Relaxed surfaces of Zr2Al3Zn (Cmmm)

Miller indices refer to the conventional cell with roughly a = 12.8 Å, b = 4.0 Å, c = 4.1 Å. A slab's termination, or an adsorbate's site, needn't be the most stable one. Unless it was free, the lattice is the bulk crystal's, which may come from another functional.

A (311) slab (15 Al, 5 Zn and 10 Zr atoms), relaxed in r2SCAN:
30
Lattice="5.7906 0 0 -1.5131 7.7107 0 0 0 24.7311" pbc="T T F"
Al 0.085 1.906 7.45
Al 1.393 4.439 7.538
Zr -0.048 6.939 7.567
Al 2.795 7.13 7.605
Zr 2.947 1.951 7.728
Zn 4.542 4.305 7.652
Al 2.971 0.178 9.947
Zr 2.95 5.255 9.868
Zr 0.077 0.347 10.044
Zn 1.463 2.818 9.956
Al 4.389 2.799 9.989
Al 0.056 5.425 9.998
Zr 0.081 3.646 12.302
Al 4.407 6.278 12.334
Al 1.557 1.189 12.366
Zn 4.452 1.189 12.366
Al 2.984 3.811 12.397
Zr 1.519 6.444 12.429
Zr 3.037 2.032 14.687
Al 1.545 4.665 14.733
Al 3.002 7.291 14.743
Al 0.143 2.201 14.784
Zn 0.138 7.272 14.775
Zr 4.441 4.834 14.863
Zr 0.167 0.428 17.003
Al 4.596 2.959 17.127
Zn 2.849 5.784 17.079
Zr 1.649 3.15 17.164
Al 0.207 5.65 17.193
Al 3.028 0.473 17.281

A (100) slab (6 Al, 2 Zn and 4 Zr atoms), relaxed in r2SCAN:
12
Lattice="4.0636 0 0 0 4.1253 0 0 0 25.7292" pbc="T T F"
Al 0 2.063 7.63
Zr 2.032 0 7.694
Zn 0 0 9.639
Al 2.032 2.063 9.656
Zr 2.032 0 11.645
Al 0 2.063 11.848
Al 2.032 2.063 13.882
Zr 0 0 14.084
Zn 2.032 0 16.09
Al 0 2.063 16.073
Zr 0 0 18.035
Al 2.032 2.063 18.099

A (010) slab (18 Al, 6 Zn and 12 Zr atoms), relaxed in r2SCAN:
36
Lattice="4.1253 0 0 0 12.7434 0 0 0 25.1589" pbc="T T F"
Al 2.063 2.267 7.536
Zr 0 4.32 7.488
Zr 0 8.423 7.488
Al 2.063 10.477 7.536
Zn 0 0 7.629
Al 2.063 6.372 7.615
Al 2.063 0 9.461
Zr 0 1.991 9.545
Al 2.063 4.207 9.51
Zn 0 6.372 9.525
Al 2.063 8.536 9.51
Zr 0 10.752 9.545
Zn 0 0 11.559
Al 2.063 2.188 11.56
Zr 0 4.395 11.57
Al 2.063 6.372 11.555
Zr 0 8.349 11.57
Al 2.063 10.556 11.56
Al 2.063 0 13.604
Zr 0 1.977 13.589
Al 2.063 4.184 13.599
Zn 0 6.372 13.6
Al 2.063 8.559 13.599
Zr 0 10.767 13.589
Zn 0 0 15.633
Al 2.063 2.164 15.649
Zr 0 4.38 15.614
Zr 0 8.363 15.614
Al 2.063 10.579 15.649
Al 2.063 6.372 15.698
Al 2.063 0 17.544
Zn 0 6.372 17.53
Al 2.063 4.105 17.623
Al 2.063 8.638 17.623
Zr 0 2.052 17.671
Zr 0 10.692 17.671

A (111) slab (30 Al, 10 Zn and 20 Zr atoms), relaxed in r2SCAN:
60
Lattice="5.7906 0 0 2.8516 13.0681 0 0 0 29.1151" pbc="T T F"
Al 5.98 3.029 8.107
Al 7.427 9.712 8.226
Zn 6.809 12.115 8.378
Al 5.564 5.505 8.537
Zr 3.011 3.75 8.581
Zr 4.446 10.291 8.553
Zr 1.598 0.866 9.335
Al 4.432 1.329 9.313
Zr 3.025 7.398 9.341
Al 5.86 7.948 9.316
Zn 2.871 11.785 10.307
Zn 1.55 5.238 10.45
Al 5.593 11.721 10.64
Al 4.117 5.172 10.712
Al 2.965 2.723 11.23
Zr 5.875 3.015 11.226
Al 4.387 9.284 11.229
Zr 7.3 9.534 11.278
Zr 4.419 0.337 12.172
Al 1.52 0.581 12.219
Zr 5.841 6.869 12.158
Al 2.945 7.122 12.231
Al 1.576 4.609 13.123
Al 3.003 11.157 13.102
Zn 4.534 4.567 13.268
Zn 5.94 11.115 13.252
Al 5.916 2.184 14.057
Zr 3.029 2.349 14.129
Al 7.328 8.714 14.074
Zr 4.441 8.888 14.116
Zr 3.037 6.225 14.999
Al 5.94 6.399 15.041
Zr 4.449 12.764 14.986
Al 7.353 12.929 15.058
Zn 2.944 10.546 15.847
Zn 1.538 3.998 15.863
Al 4.476 3.956 16.013
Al 5.902 10.504 15.992
Al 3.107 1.464 16.896
Zr 5.998 1.708 16.943
Al 4.533 7.991 16.884
Zr 7.428 8.244 16.957
Zr 5.968 5.579 17.837
Al 3.091 5.829 17.886
Zr 7.393 12.098 17.889
Al 4.513 12.39 17.885
Al 3.361 9.941 18.403
Al 1.885 3.392 18.475
Zn 5.929 9.875 18.665
Zn 4.608 3.328 18.808
Al 0.195 0.715 19.803
Zr 3.028 1.178 19.78
Al 1.619 7.165 19.799
Zr 4.453 7.715 19.775
Zr 4.467 11.363 20.534
Zr 3.032 4.822 20.562
Al 7.705 9.608 20.578
Zn 0.669 2.998 20.737
Al 5.842 5.401 20.889
Al 7.289 12.084 21.008

A (511) slab (36 Al, 12 Zn and 24 Zr atoms), relaxed in r2SCAN:
72
Lattice="5.7906 0 0 2.677 19.285 0 0 0 26.4778" pbc="T T F"
Zn 4.152 3.263 7.638
Al 0.752 2.455 7.968
Zr 5.84 5.441 8.126
Zr 7.081 15.126 8.116
Al 2.93 5.733 8.229
Al 4.162 15.43 8.211
Al 4.389 8.097 8.7
Al 5.719 17.748 8.667
Zr 2.766 17.805 8.889
Zr 1.451 8.087 8.981
Al 4.35 0.964 9.209
Al 5.718 10.53 9.335
Zn 3.021 10.447 9.402
Zn 1.736 0.69 9.452
Zr 4.319 13.012 9.854
Zr 2.798 3.321 9.976
Al 7.222 13.055 10.02
Al 5.722 3.579 10.272
Al 2.813 15.508 10.613
Al 1.454 5.885 10.722
Zr 4.345 6.026 10.839
Zr 5.726 15.632 10.776
Zn 5.734 8.441 11.338
Al 4.217 18.03 11.306
Zn 7.108 18.058 11.271
Al 2.884 8.4 11.367
Zr 5.862 1.172 11.821
Zr 7.24 10.796 11.853
Al 2.972 1.309 11.998
Al 4.352 10.951 11.97
Al 5.767 13.329 12.505
Al 4.356 3.709 12.601
Zr 2.881 13.464 12.656
Zr 1.484 3.849 12.751
Zn 4.293 15.882 13.195
Al 7.197 15.871 13.204
Zn 2.923 6.256 13.283
Al 5.81 6.268 13.273
Zr 5.732 18.29 13.727
Zr 4.335 8.674 13.822
Al 2.86 18.429 13.876
Al 1.449 8.81 13.972
Al 1.567 1.544 14.48
Al 2.864 11.188 14.508
Zr 5.767 11.342 14.625
Zr 4.468 1.681 14.657
Al 4.333 13.738 15.111
Zn 7.272 13.698 15.14
Al 3 4.109 15.172
Zn 5.899 4.08 15.207
Zr 2.871 16.112 15.639
Zr 1.491 6.506 15.702
Al 5.763 16.254 15.756
Al 4.404 6.63 15.865
Al 7.285 18.56 16.206
Al 5.785 9.083 16.458
Zr 4.419 18.817 16.502
Zr 2.898 9.126 16.624
Zn 2.803 2.163 17.026
Al 7.289 11.609 17.143
Zn 4.195 11.691 17.076
Al 5.979 1.889 17.268
Zr 5.765 14.051 17.497
Zr 4.451 4.333 17.589
Al 1.498 4.391 17.811
Al 2.828 14.041 17.778
Al 4.286 16.405 18.249
Al 3.054 6.708 18.266
Zr 5.926 7.012 18.362
Zr 7.167 16.697 18.352
Al 3.788 0.398 18.51
Zn 3.064 18.876 18.84

A (421) slab (42 Al, 14 Zn and 28 Zr atoms), relaxed in r2SCAN:
84
Lattice="9.197 0 0 3.5909 14.6816 0 0 0 26.0745" pbc="T T F"
Zn 3.706 14.655 7.736
Al 8.33 4.992 7.893
Al 5.572 12.345 7.903
Zr 0.828 2.696 8.146
Zr 7.233 10.015 8.207
Al 2.852 0.475 8.297
Al 9.256 7.862 8.346
Zr 1.823 5.565 8.533
Zr 8.252 12.908 8.543
Al 3.628 3.167 8.705
Al 10.019 10.513 8.728
Zn 5.364 0.977 9.069
Zn 2.548 8.322 9.104
Al 4.595 5.826 9.39
Al 10.991 13.208 9.39
Zr 6.425 3.596 9.615
Zr 3.627 10.951 9.622
Al 8.207 1.376 9.84
Al 5.382 8.688 9.816
Zr 7.291 6.6 10.064
Zr 4.501 13.88 10.189
Al 9.139 4.184 10.398
Al 6.348 11.511 10.425
Zn 1.839 1.825 10.628
Zn 8.241 9.188 10.674
Al 10.032 6.798 10.939
Al 7.252 14.137 10.944
Zr 2.678 4.441 11.269
Zr 9.097 11.788 11.27
Al 4.573 2.301 11.418
Al 10.976 9.638 11.444
Zr 6.397 0.099 11.638
Zr 3.586 7.425 11.655
Al 5.434 5.051 11.937
Al 11.835 12.378 11.969
Zn 7.272 2.736 12.239
Zn 4.497 10.06 12.235
Al 6.333 7.726 12.525
Al 9.123 0.373 12.568
Zr 8.165 5.35 12.835
Zr 5.379 12.675 12.875
Al 0.824 3.17 13.025
Al 7.255 10.507 13.049
Zr 2.7 1.002 13.199
Zr 9.111 8.327 13.24
Al 1.746 5.951 13.55
Al 8.153 13.304 13.507
Zn 3.583 3.617 13.84
Zn 10.004 10.94 13.836
Al 5.441 1.299 14.106
Al 2.645 8.626 14.137
Zr 4.493 6.252 14.42
Zr 10.88 13.577 14.437
Al 6.3 4.039 14.63
Al 3.506 11.376 14.657
Zr 8.179 1.889 14.805
Zr 5.402 9.236 14.805
Al 7.244 6.879 15.135
Al 4.418 14.222 15.13
Zn 9.036 4.489 15.401
Zn 6.241 11.852 15.447
Al 1.731 2.166 15.65
Al 8.138 9.493 15.676
Zr 7.169 14.478 15.886
Zr 9.986 7.077 16.011
Al 9.069 12.301 16.235
Al 2.697 4.988 16.259
Zr 4.453 2.725 16.453
Zr 10.851 10.081 16.459
Al 6.285 0.469 16.685
Al 3.485 7.851 16.684
Zn 5.531 5.355 16.971
Zn 11.912 12.7 17.005
Al 7.257 3.164 17.346
Al 4.452 10.51 17.37
Zr 9.025 0.769 17.531
Zr 6.256 8.112 17.541
Al 8.021 5.815 17.729
Al 5.227 13.202 17.778
Zr 10.043 3.661 17.867
Zr 7.252 10.98 17.929
Al 2.507 1.332 18.171
Al 8.946 8.685 18.181
Zn 7.965 13.704 18.338

A (512) slab (42 Al, 14 Zn and 28 Zr atoms), relaxed in r2SCAN:
84
Lattice="9.1142 0 0 -0.1109 15.7152 0 0 0 25.4402" pbc="T T F"
Zn 8.826 0.174 7.906
Al 8.047 2.733 7.947
Zr 7.412 5.731 8.016
Al 8.01 10.562 7.958
Zr 7.259 13.513 7.999
Al 6.279 0.545 8.144
Al 6.346 8.379 8.237
Zr 5.434 3.318 8.645
Al 4.597 6.095 8.701
Zr 5.391 11.124 8.654
Al 4.507 13.89 8.736
Zn 3.563 1.187 9.042
Zn 3.454 9.046 9.065
Al 2.655 3.863 9.178
Al 2.599 11.698 9.172
Zr 1.736 6.736 9.418
Zr 1.677 14.589 9.398
Al 0.999 1.675 9.54
Al 0.865 9.466 9.591
Zr 9.056 4.348 10.124
Zr 8.998 12.139 10.122
Al 8.141 7.234 10.26
Al 8.061 14.959 10.327
Zn 7.225 2.18 10.52
Zn 7.163 10.02 10.553
Al 6.321 5.049 10.686
Al 6.258 12.876 10.721
Zr 5.44 0.003 10.902
Zr 5.371 7.874 10.909
Al 4.525 2.706 11.241
Al 4.462 10.563 11.253
Zr 3.574 5.401 11.529
Zr 3.514 13.257 11.539
Al 2.69 0.396 11.732
Al 2.624 8.245 11.741
Zn 1.79 3.223 11.939
Zn 1.734 11.055 11.936
Al 0.844 6.089 12.195
Al 0.774 13.939 12.193
Zr 9.075 1.078 12.353
Zr 9.004 8.944 12.409
Al 8.126 3.765 12.712
Al 8.069 11.627 12.729
Zr 7.191 6.448 13.032
Zr 7.12 14.314 13.087
Al 6.306 1.453 13.248
Al 6.237 9.303 13.246
Zn 5.346 4.337 13.504
Zn 5.29 12.169 13.501
Al 4.457 7.147 13.699
Al 4.391 14.996 13.708
Zr 3.566 2.135 13.901
Zr 3.506 9.991 13.911
Al 2.618 4.829 14.187
Al 2.556 12.686 14.199
Zr 1.709 7.517 14.531
Zr 1.64 15.388 14.538
Al 0.823 2.516 14.719
Al 0.76 10.342 14.754
Zn 9.032 5.372 14.887
Zn 8.97 13.212 14.92
Al 8.133 0.433 15.113
Al 8.054 8.157 15.18
Zr 7.197 3.252 15.318
Zr 7.139 11.044 15.316
Al 6.215 5.926 15.849
Al 6.082 13.717 15.9
Zr 5.403 0.802 16.042
Zr 5.344 8.656 16.023
Al 4.481 3.694 16.268
Al 4.425 11.529 16.262
Zn 3.626 6.346 16.376
Zn 3.517 14.205 16.398
Al 2.574 1.502 16.704
Al 2.483 9.297 16.739
Zr 1.69 4.268 16.786
Zr 1.647 12.074 16.796
Al 0.734 7.012 17.204
Al 0.802 14.847 17.296
Zr 8.935 1.878 17.441
Zr 8.783 9.661 17.424
Al 8.185 4.83 17.483
Al 8.148 12.659 17.493
Zn 7.369 15.218 17.534

A (511) slab (18 Al, 6 Zn and 12 Zr atoms), relaxed in r2SCAN with the first 15 atoms held:
36
Lattice="5.7906 0 0 1.3385 9.6425 0 0 0 25.9482" pbc="T T F"
Zr 4.365 6.026 10.796
Al 2.895 8.421 11.326
Zn 5.791 8.421 11.326
Zr 5.878 1.173 11.855
Al 2.983 1.304 12.005
Al 4.408 3.722 12.56
Zr 1.513 3.853 12.709
Zn 2.939 6.248 13.239
Al 5.834 6.248 13.239
Zr 4.365 8.643 13.768
Al 1.469 8.774 13.918
Al 1.557 1.549 14.473
Zr 4.452 1.68 14.622
Al 2.983 4.075 15.152
Zn 5.878 4.075 15.152
Zn 4.225 3.225 7.623
Al 0.887 2.569 7.878
Zr 5.842 5.46 8.094
Al 2.933 5.737 8.193
Al 4.42 8.112 8.683
Zr 1.472 8.117 8.916
Al 4.417 0.955 9.213
Zn 1.709 0.719 9.404
Zr 2.841 3.316 9.945
Al 5.764 3.556 10.223
Al 1.471 5.895 10.677
Zr 1.514 6.485 15.669
Al 4.427 6.637 15.821
Al 5.791 9.045 16.417
Zr 2.903 9.116 16.574
Zn 2.881 2.013 17.054
Al 5.998 1.956 17.102
Zr 4.468 4.365 17.533
Al 1.535 4.371 17.786
Al 3.088 6.732 18.231
Zr 5.967 6.991 18.337

A (421) slab (21 Al, 7 Zn and 14 Zr atoms), relaxed in r2SCAN with the first 16 atoms held:
42
Lattice="7.8578 0 0 3.2808 8.5919 0 0 0 25.7836" pbc="T T F"
Al 1.799 3.216 10.955
Zr 4.676 4.098 11.263
Al 7.365 5.052 11.455
Zr 10.053 6.006 11.647
Al 5.073 6.888 11.955
Zn 7.922 7.781 12.246
Al 7.491 0.081 12.537
Zr 2.511 0.963 12.845
Al 5.199 1.917 13.037
Zr 7.887 2.872 13.229
Al 2.907 3.754 13.537
Zn 5.756 4.646 13.828
Al 8.606 5.539 14.119
Zr 3.626 6.421 14.427
Al 6.314 7.375 14.619
Zr 9.002 8.329 14.811
Zn 0.061 0.123 7.712
Al 2.857 1.008 7.879
Zr 5.62 1.723 8.138
Al 8.418 2.83 8.293
Zr 3.312 3.712 8.544
Al 6.203 4.506 8.706
Zn 8.854 5.357 9.084
Al 4.019 6.375 9.388
Zr 6.789 7.282 9.612
Al 9.505 8.144 9.829
Zr 1.079 0.559 10.168
Al 3.949 1.438 10.402
Zn 6.813 2.357 10.63
Al 0.714 0.635 15.129
Zn 3.599 1.461 15.404
Al 6.445 2.403 15.66
Zr 1.508 3.257 16.018
Al 4.146 4.298 16.268
Zr 6.88 5.161 16.41
Al 9.617 6.053 16.676
Zn 4.804 7.078 16.983
Al 7.483 7.902 17.344
Zr 7.071 0.168 17.535
Al 1.982 0.964 17.724
Zr 4.703 2.086 17.872
Al 7.431 2.899 18.162

A (001) slab (12 Al, 4 Zn and 8 Zr atoms), relaxed in r2SCAN with the first 12 atoms held:
24
Lattice="4.0636 0 0 -2.0318 6.3717 0 0 0 29.4385" pbc="T T F"
Al 2.032 0 11.625
Al 0 2.179 11.625
Al 2.032 4.193 11.625
Zn 0 0 13.688
Zr 2.032 1.98 13.688
Zr 0 4.392 13.688
Al 2.032 0 15.751
Al 0 2.179 15.751
Al 2.032 4.193 15.751
Zn 0 0 17.813
Zr 2.032 1.98 17.813
Zr 0 4.392 17.813
Al 2.032 0 7.459
Al 0 1.9 7.623
Al 2.032 4.472 7.623
Zr 2.032 1.983 9.551
Zr 0 4.389 9.551
Zn 0 0 9.669
Al 2.032 0 19.889
Al 0 2.197 19.903
Al 2.032 4.175 19.903
Zn 0 0 21.708
Zr 2.032 1.98 21.914
Zr 0 4.392 21.914

A (312) slab (42 Al, 14 Zn and 28 Zr atoms), relaxed in r2SCAN:
84
Lattice="8.8177 0 0 -2.4183 14.3536 0 0 0 26.8585" pbc="T T F"
Al 7.403 4.633 7.362
Al 4.826 4.889 7.641
Al 0.823 5.589 8.13
Zr 6.021 2.416 8.328
Zr 0.346 9.591 8.413
Zn 3.204 2.213 8.529
Zr 0.345 2.621 8.487
Zn 6.342 9.404 8.549
Zr 3.588 9.899 8.533
Al -1.156 7.238 8.987
Al 1.712 0.009 9.095
Al 4.615 0.029 9.143
Al 4.858 7.248 9.118
Al 2.204 7.518 9.139
Al 7.615 0.178 9.154
Zr 3.133 4.771 9.876
Zr 6.463 11.917 9.91
Zn 3.608 12.123 10.116
Zr 6.386 4.916 10.166
Zr 0.76 12.07 10.185
Zn 0.326 4.583 10.464
Al 1.818 2.41 10.896
Al 7.603 2.396 10.87
Al 4.763 2.512 10.906
Al 2.007 9.618 10.887
Al -0.846 9.67 10.939
Al 4.965 9.689 10.934
Zr 0.423 7.151 11.571
Zr 6.046 0.029 11.734
Zn 3.212 0.08 11.697
Zn 6.38 7.285 11.669
Zr 0.365 0.125 11.755
Zr 3.546 7.328 11.775
Al 4.771 4.813 12.521
Al 1.963 4.89 12.6
Al -0.83 11.986 12.585
Al 2.202 12.049 12.604
Al 5.194 12.073 12.622
Al 7.747 4.921 12.662
Zr 3.239 2.368 13.382
Zn 0.391 2.466 13.429
Zn 3.59 9.643 13.429
Zr 6.417 9.558 13.385
Zr 6.36 2.564 13.476
Zr 0.763 9.727 13.473
Al 1.852 0.011 14.197
Al 1.987 7.212 14.237
Al 7.637 0.042 14.258
Al 4.828 0.118 14.337
Al 4.979 7.236 14.255
Al -0.807 7.299 14.274
Zr 0.416 4.807 15.103
Zr 3.554 4.903 15.124
Zr 3.635 11.957 15.083
Zn 6.387 4.851 15.161
Zn 0.801 12 15.189
Zr 6.757 12.135 15.287
Al -0.791 9.615 15.919
Al 2.216 9.596 15.925
Al 4.836 2.42 15.952
Al 1.996 2.535 15.988
Al 7.781 2.522 15.963
Al 5.174 9.668 15.971
Zn 0.455 0.349 16.394
Zr 3.213 0.015 16.693
Zn 3.573 7.162 16.743
Zr 6.421 7.215 16.674
Zr 0.718 7.368 16.949
Zr 6.466 0.16 16.982
Al 1.984 4.754 17.704
Al 4.984 4.902 17.715
Al 4.977 11.767 17.719
Al 2.323 12.037 17.74
Al 7.887 4.923 17.763
Al -0.481 12.047 17.871
Zn 6.395 2.718 18.33
Zr 3.593 9.386 18.326
Zn 0.839 9.881 18.309
Zr 0.437 2.311 18.372
Zr 6.835 9.694 18.445
Zr 3.578 2.516 18.53
Al 6.358 13.696 18.729
Al 4.774 0.042 19.218
Al 2.196 0.299 19.496

A (331) slab (27 Al, 9 Zn and 18 Zr atoms), relaxed in r2SCAN:
54
Lattice="6.6878 0 0 -1.2345 12.9673 0 0 0 24.9367" pbc="T T F"
Al 0.953 7.39 7.623
Zr 1.402 0.666 7.659
Al 3.486 2.936 7.653
Zn 5.424 4.819 7.712
Zr 2.945 9.449 7.659
Al 4.715 11.794 7.774
Zn 5.433 1.275 8.6
Al 4.873 7.667 8.65
Al 0.849 3.311 8.711
Zr 2.899 5.536 8.75
Zr 0.023 9.88 8.687
Al 2.171 11.931 8.791
Zr 0.015 5.857 9.936
Al 2.153 8.042 9.983
Zn 4.212 10.181 10.042
Zr 2.935 1.537 10.083
Al 4.776 3.722 10.088
Al -0.356 12.334 10.074
Zr 0.029 1.904 11.21
Al 2.109 4.094 11.17
Zn 4.199 6.279 11.183
Al -0.397 8.43 11.2
Al 3.611 12.706 11.217
Zr 1.709 10.559 11.327
Al -0.407 4.489 12.448
Al 2.156 0.134 12.488
Zn 4.219 2.312 12.468
Zr 1.706 6.663 12.474
Al 3.601 8.795 12.468
Zr 5.497 10.927 12.463
Zr 5.494 7.032 13.61
Zr 1.721 2.72 13.727
Al 3.592 4.885 13.72
Al 0.912 9.16 13.737
Al 6.329 0.53 13.767
Zn 3.004 11.312 13.753
Al 3.661 0.902 14.848
Zr 5.503 3.087 14.853
Al 0.871 5.257 14.863
Zn 2.991 7.41 14.894
Al 5.05 9.548 14.953
Zr 0.5 11.734 15
Al 5.032 5.659 16.145
Al 0.901 1.312 16.225
Zr 0.492 7.71 16.249
Zr 4.304 12.054 16.187
Zn 3.004 3.348 16.336
Al 2.33 9.924 16.287
Al 2.488 5.797 17.162
Zn 1.779 12.771 17.225
Al 4.951 1.688 17.284
Zr 0.348 3.957 17.278
Zr 4.258 8.141 17.278
Al -0.438 10.201 17.314
